Relaxed surfaces of RhVO4 (P21)

Miller indices refer to the conventional cell with roughly a = 5.8 Å, b = 4.6 Å, c = 5.4 Å, beta = 122.4°. A slab's termination, or an adsorbate's site, needn't be the most stable one. Unless it was free, the lattice is the bulk crystal's, which may come from another functional.

A (001) slab with OH added as an adsorbate (1 H, 33 O, 8 Rh and 8 V atoms, net moment 1 μB), relaxed in r2SCAN+U with the first 16 atoms held:
50
Lattice="4.6277 5.8164 0 -4.6277 5.8164 0 0 0 23.2703" pbc="T T F"
O -0.631 3.724 6.078
O -0.82 6.387 6.089
O 3.808 6.387 6.089
O -0.631 9.54 6.078
Rh -1.51 2.201 7.04
V -1.163 5.017 7.029
V 3.464 5.017 7.029
Rh -1.509 8.018 7.04
O -2.468 3.785 7.746
O 2.16 3.786 7.746
O -2.47 6.472 7.834
O 2.158 6.471 7.835
O -0.079 2.057 8.309
O -0.079 7.874 8.309
O -0.087 5.154 8.413
O -0.087 10.971 8.413
Rh 0.836 3.618 9.232
V -3.57 6.669 9.197
V 1.058 6.672 9.199
Rh 0.829 9.434 9.236
O -2.927 5.214 10.107
O 1.702 5.214 10.109
O -2.786 7.905 10.124
O 1.849 7.91 10.121
O -0.47 0.844 10.641
O -0.463 6.668 10.639
O -0.608 3.544 10.662
O -0.618 9.356 10.665
Rh 3.148 5.138 11.531
Rh -1.479 5.151 11.528
V -1.248 2.092 11.56
V -1.266 7.883 11.584
O -2.388 3.605 12.35
O 2.233 3.603 12.351
O -2.406 6.69 12.46
O 2.25 6.713 12.46
O -0.125 2.3 12.913
O -0.165 8.1 12.937
O -0.142 4.984 13.011
O -0.136 10.781 13.005
V 1.156 3.758 13.732
Rh 0.817 6.57 13.722
V 1.158 9.571 13.725
Rh -3.899 6.581 13.82
O 1.506 2.412 14.683
O -2.941 5.047 14.683
O 1.726 5.058 14.675
O 1.48 8.205 14.675
O -0.585 0.794 15.148
H 3.477 5.815 15.092

A (001) slab with O added as an adsorbate (33 O, 8 Rh and 8 V atoms, net moment 2 μB), relaxed in r2SCAN+U with the first 16 atoms held:
49
Lattice="4.6277 5.8164 0 -4.6277 5.8164 0 0 0 23.2703" pbc="T T F"
O -0.631 3.724 6.078
O -0.82 6.387 6.089
O 3.808 6.387 6.089
O -0.631 9.54 6.078
Rh -1.51 2.201 7.04
V -1.163 5.017 7.029
V 3.464 5.017 7.029
Rh -1.509 8.018 7.04
O -2.468 3.785 7.746
O 2.16 3.786 7.746
O -2.47 6.472 7.834
O 2.158 6.471 7.835
O -0.079 2.057 8.309
O -0.079 7.874 8.309
O -0.087 5.154 8.413
O -0.087 10.971 8.413
Rh 0.836 3.618 9.232
V -3.567 6.67 9.199
V 1.055 6.673 9.195
Rh 0.829 9.435 9.238
O -2.925 5.215 10.106
O 1.698 5.214 10.108
O -2.781 7.907 10.121
O 1.851 7.91 10.121
O -0.467 0.848 10.634
O -0.603 3.542 10.668
O -0.46 6.672 10.651
O -0.618 9.353 10.663
V -1.262 2.086 11.55
Rh 3.153 5.141 11.521
Rh -1.473 5.15 11.527
V -1.276 7.876 11.601
O -2.385 3.605 12.344
O 2.236 3.608 12.346
O -2.404 6.704 12.457
O 2.245 6.71 12.453
O -0.152 2.303 12.93
O -0.099 10.803 12.948
O -0.144 4.985 13.013
O -0.158 8.12 12.955
V 1.152 3.752 13.724
Rh 0.822 6.568 13.722
V 1.162 9.55 13.718
Rh -3.985 6.579 13.882
O 1.499 2.396 14.689
O -2.97 5.035 14.683
O 1.692 5.04 14.67
O 1.521 8.195 14.667
O -0.566 0.738 15.125

A (001) slab with O2H added as an adsorbate (1 H, 34 O, 8 Rh and 8 V atoms, net moment 1 μB), relaxed in r2SCAN+U with the first 16 atoms held:
51
Lattice="4.6277 5.8164 0 -4.6277 5.8164 0 0 0 23.2703" pbc="T T F"
O -0.631 3.724 6.078
O -0.82 6.387 6.089
O 3.808 6.387 6.089
O -0.631 9.54 6.078
Rh -1.51 2.201 7.04
V -1.163 5.017 7.029
V 3.464 5.017 7.029
Rh -1.509 8.018 7.04
O -2.468 3.785 7.746
O 2.16 3.786 7.746
O -2.47 6.472 7.834
O 2.158 6.471 7.835
O -0.079 2.057 8.309
O -0.079 7.874 8.309
O -0.087 5.154 8.413
O -0.087 10.971 8.413
Rh 0.834 3.619 9.234
V -3.571 6.669 9.197
V 1.06 6.674 9.198
Rh 0.83 9.434 9.233
O -2.933 5.212 10.102
O 1.7 5.217 10.118
O -2.786 7.91 10.117
O 1.848 7.907 10.129
O -0.469 6.659 10.621
O -0.63 9.366 10.647
O -0.467 0.859 10.657
O -0.603 3.53 10.672
Rh -1.478 5.14 11.516
Rh 3.153 5.148 11.535
V -1.259 2.091 11.591
V -1.254 7.886 11.559
O -2.384 3.596 12.353
O 2.244 3.618 12.376
O -2.398 6.705 12.421
O 2.247 6.704 12.487
O -0.147 8.096 12.895
O -0.068 10.788 12.948
O -0.151 2.299 12.978
O -0.144 4.979 12.979
V 1.123 3.715 13.714
Rh 0.786 6.567 13.723
V 1.177 9.598 13.749
Rh -3.84 6.55 13.811
O 1.543 2.386 14.677
O -2.804 5.043 14.662
O 1.563 5.025 14.744
O 1.459 8.204 14.676
O 4.053 6.476 15.121
H 2.937 5.104 15.603
O 3.929 5.217 15.669

A (001) slab with OH added as an adsorbate (1 H, 33 O, 8 Rh and 8 V atoms, net moment 1 μB), relaxed in r2SCAN+U with the first 16 atoms held:
50
Lattice="4.6277 5.8164 0 -4.6277 5.8164 0 0 0 23.2703" pbc="T T F"
O -0.631 3.724 6.078
O -0.82 6.387 6.089
O 3.808 6.387 6.089
O -0.631 9.54 6.078
Rh -1.51 2.201 7.04
V -1.163 5.017 7.029
V 3.464 5.017 7.029
Rh -1.509 8.018 7.04
O -2.468 3.785 7.746
O 2.16 3.786 7.746
O -2.47 6.472 7.834
O 2.158 6.471 7.835
O -0.079 2.057 8.309
O -0.079 7.874 8.309
O -0.087 5.154 8.413
O -0.087 10.971 8.413
Rh 0.852 3.623 9.211
V -3.587 6.671 9.232
V 1.065 6.662 9.198
Rh 0.836 9.433 9.21
O -2.941 5.201 10.119
O 1.717 5.199 10.101
O -2.767 7.909 10.117
O 1.841 7.916 10.095
O -0.542 3.541 10.618
O -0.578 9.351 10.632
O -0.545 0.901 10.719
O -0.497 6.624 10.679
Rh 3.179 5.146 11.533
V -1.315 2.317 11.628
Rh -1.501 5.067 11.566
V -1.189 7.941 11.552
O -2.481 3.514 12.37
O 2.265 3.56 12.375
O -2.35 6.645 12.433
O 2.269 6.644 12.383
O -0.072 8.045 12.901
O -0.106 10.86 12.89
O -0.155 2.298 12.985
O -0.146 4.927 13.033
V 1.165 3.662 13.737
Rh -3.795 6.522 13.663
Rh 0.884 6.476 13.695
V 0.965 9.39 14.113
O -2.873 4.988 14.59
O 1.543 2.295 14.701
O 1.677 4.961 14.693
O 1.794 8.03 14.652
O -0.435 9.442 15.211
H -1.115 8.754 15.26

A (001) slab with O added as an adsorbate (33 O, 8 Rh and 8 V atoms, net moment 2 μB), relaxed in r2SCAN+U with the first 16 atoms held:
49
Lattice="4.6277 5.8164 0 -4.6277 5.8164 0 0 0 23.2703" pbc="T T F"
O -0.631 3.724 6.078
O -0.82 6.387 6.089
O 3.808 6.387 6.089
O -0.631 9.54 6.078
Rh -1.51 2.201 7.04
V -1.163 5.017 7.029
V 3.464 5.017 7.029
Rh -1.509 8.018 7.04
O -2.468 3.785 7.746
O 2.16 3.786 7.746
O -2.47 6.472 7.834
O 2.158 6.471 7.835
O -0.079 2.057 8.309
O -0.079 7.874 8.309
O -0.087 5.154 8.413
O -0.087 10.971 8.413
Rh 0.855 3.622 9.209
V -3.597 6.669 9.24
V 1.071 6.663 9.198
Rh 0.842 9.436 9.203
O -2.931 5.196 10.11
O 1.713 5.202 10.097
O -2.762 7.91 10.119
O 1.855 7.919 10.08
O -0.523 3.551 10.627
O -0.561 9.366 10.632
O -0.548 0.879 10.731
O -0.505 6.643 10.708
Rh 3.153 5.133 11.544
V -1.189 7.986 11.535
V -1.312 2.346 11.633
Rh -1.502 5.067 11.577
O -2.466 3.492 12.343
O 2.195 6.631 12.344
O 2.221 3.537 12.37
O -2.393 6.61 12.414
O -0.143 8.066 12.936
O -0.172 2.282 12.998
O -0.157 4.963 13.032
O -0.177 10.836 12.993
Rh -3.772 6.483 13.673
Rh 0.875 6.501 13.686
V 1.155 3.606 13.765
V 0.65 9.437 14.291
O 1.663 4.963 14.647
O 1.526 2.266 14.718
O -2.98 5.011 14.689
O 1.542 7.927 14.755
O -0.517 9.444 15.355

A (001) slab with O2H added as an adsorbate (1 H, 34 O, 8 Rh and 8 V atoms, net moment 1 μB), relaxed in r2SCAN+U with the first 16 atoms held:
51
Lattice="4.6277 5.8164 0 -4.6277 5.8164 0 0 0 23.2703" pbc="T T F"
O -0.631 3.724 6.078
O -0.82 6.387 6.089
O 3.808 6.387 6.089
O -0.631 9.54 6.078
Rh -1.51 2.201 7.04
V -1.163 5.017 7.029
V 3.464 5.017 7.029
Rh -1.509 8.018 7.04
O -2.468 3.785 7.746
O 2.16 3.786 7.746
O -2.47 6.472 7.834
O 2.158 6.471 7.835
O -0.079 2.057 8.309
O -0.079 7.874 8.309
O -0.087 5.154 8.413
O -0.087 10.971 8.413
Rh 0.842 3.622 9.228
V -3.577 6.668 9.219
V 1.055 6.676 9.196
Rh 0.833 9.433 9.224
O -2.93 5.207 10.11
O 1.716 5.199 10.122
O -2.779 7.91 10.112
O 1.844 7.905 10.109
O -0.508 0.887 10.65
O -0.46 6.64 10.63
O -0.621 9.353 10.615
O -0.576 3.535 10.664
Rh -1.476 5.108 11.533
Rh 3.183 5.137 11.513
V -1.274 2.175 11.633
V -1.207 7.89 11.567
O -2.399 3.543 12.344
O 2.29 3.588 12.391
O -2.377 6.713 12.4
O 2.273 6.662 12.456
O 0.031 10.811 12.766
O -0.103 8.058 12.892
O -0.14 2.241 12.992
O -0.095 4.929 12.982
V 1.177 3.676 13.742
Rh -3.783 6.462 13.725
Rh 0.834 6.52 13.711
V 1.131 9.577 13.947
O -2.581 5.05 14.533
O 1.52 2.313 14.683
O 1.693 5.019 14.703
O 1.606 8.127 14.67
H 3.181 5.659 15.048
O 4.17 5.646 15.212
O -0.285 10.036 15.151

A (001) slab (32 O, 8 Rh and 8 V atoms), relaxed in r2SCAN+U with the first 16 atoms held:
48
Lattice="4.6277 5.8164 0 -4.6277 5.8164 0 0 0 23.2703" pbc="T T F"
O -0.631 3.724 6.078
O -0.82 6.387 6.089
O 3.808 6.387 6.089
O -0.631 9.54 6.078
Rh -1.51 2.201 7.04
V -1.163 5.017 7.029
V 3.464 5.017 7.029
Rh -1.509 8.018 7.04
O -2.468 3.785 7.746
O 2.16 3.786 7.746
O -2.47 6.472 7.834
O 2.158 6.471 7.835
O -0.079 2.057 8.309
O -0.079 7.874 8.309
O -0.087 5.154 8.413
O -0.087 10.971 8.413
Rh 0.833 3.618 9.232
V -3.568 6.668 9.199
V 1.059 6.668 9.199
Rh 0.834 9.434 9.232
O -2.928 5.214 10.108
O 1.7 5.215 10.109
O -2.783 7.909 10.121
O 1.844 7.908 10.123
O -0.468 0.85 10.649
O -0.471 6.664 10.644
O -0.612 3.541 10.66
O -0.614 9.36 10.658
Rh -1.481 5.138 11.536
Rh 3.147 5.139 11.536
V -1.253 2.09 11.571
V -1.253 7.906 11.565
O -2.399 3.602 12.356
O 2.227 3.603 12.354
O -2.394 6.698 12.455
O 2.238 6.699 12.463
O -0.157 2.288 12.938
O -0.153 8.102 12.929
O -0.153 4.97 13.018
O -0.149 10.787 13.015
V 1.151 3.739 13.738
Rh -3.82 6.557 13.727
Rh 0.804 6.555 13.726
V 1.15 9.557 13.738
O 1.496 2.37 14.679
O -2.943 5.034 14.688
O 1.681 5.033 14.69
O 1.489 8.185 14.679
